Relaxed structures: R-3c InBO3(10-11) on R-3c Ga2O3(01-12)

2 cells of InBO3(10-11) on 2 of Ga2O3(01-12), with [1-210] along [2-1-10]; the film is strained by +3.0% and −0.3% in the plane and −0.8% along its normal. The learned potential PET-MAD placed the film on the substrate, for up to three pairs of terminations. DFT then relaxed up to 6 Å on each side of the interface, with the rest of the substrate held and the rest of the film rigid, and the same atoms of each slab alone.

The strained slab of R-3c InBO3(10-11) alone (18 B, 18 In and 54 O atoms), relaxed in r2SCAN+rVV10:
90
Lattice="4.9855 0 0 0 10.6395 0 0 0 32" pbc="T T F"
O 4.982 1.201 6.84
In 1.794 2.077 7.294
O 2.763 3.892 7.338
O 0.624 5.017 7.621
O 2.97 0.428 7.855
B 4.376 0.564 7.88
B 1.895 4.842 7.982
O 3.548 8.365 8.817
O 0.091 0.126 9.008
In 4.286 4.233 8.982
O 0.942 2.758 9.081
O 2.529 5.436 9.075
In 1.872 9.518 9.077
O 0.677 7.913 9.859
B 4.256 7.979 9.895
O 3.166 2.536 9.959
B 1.792 2.52 10.12
O 0.079 5.037 10.833
In 1.837 6.37 10.912
O 2.562 10.422 10.861
In 4.35 1.011 10.978
O 3.623 7.635 11.101
O 1.167 2.186 11.287
O 2.96 4.75 11.955
B 4.345 4.758 11.982
O 0.471 10.047 11.953
B 1.854 10.089 11.999
O 3.642 1.865 12.846
O 1.149 7.185 12.846
In 1.855 3.164 12.99
In 4.348 8.483 12.99
O 0.064 4.46 13.133
O 2.557 9.779 13.133
O 0.75 1.561 13.993
B 4.35 1.561 13.993
B 1.857 6.881 13.993
O 3.243 6.88 13.993
O 2.558 3.978 14.854
O 0.065 9.298 14.854
In 4.345 5.276 14.997
In 1.853 10.596 14.997
O 3.643 1.252 15.139
O 1.151 6.572 15.139
O 0.464 3.673 16
B 1.85 3.672 16
O 2.957 8.993 16
B 4.342 8.992 16
O 1.149 0.77 16.859
O 3.642 6.09 16.859
In 4.348 2.069 17.003
In 1.855 7.388 17.003
O 2.557 3.364 17.146
O 0.064 8.684 17.146
B 1.857 0.466 18.006
O 3.243 0.466 18.006
O 0.75 5.785 18.006
B 4.35 5.786 18.006
O 0.065 2.883 18.866
O 2.558 8.203 18.866
In 1.853 4.181 19.01
In 4.345 9.501 19.01
O 1.151 0.157 19.152
O 3.643 5.477 19.152
B 4.348 2.578 20.002
O 0.469 7.915 20.049
B 1.853 7.904 20.016
O 2.967 2.622 20.054
O 3.667 10.486 20.71
O 1.134 5.034 20.907
In 1.859 1.011 21.022
O 0.073 2.249 21.139
In 4.33 6.289 21.088
O 2.573 7.626 21.165
B 4.284 10.147 21.876
O 0.671 10.133 22.047
B 1.764 4.689 22.113
O 3.17 4.75 22.15
In 4.364 3.145 22.931
O 0.033 7.228 22.936
O 3.428 9.906 22.909
O 2.586 1.899 23.012
In 1.794 8.421 23.018
O 1.055 4.303 23.191
B 4.391 7.83 24.026
B 1.89 1.463 24.14
O 0.485 1.6 24.17
O 3.121 7.664 24.392
O 0.27 8.77 24.683
In 4.282 10.583 24.694
O 2.504 0.835 25.182
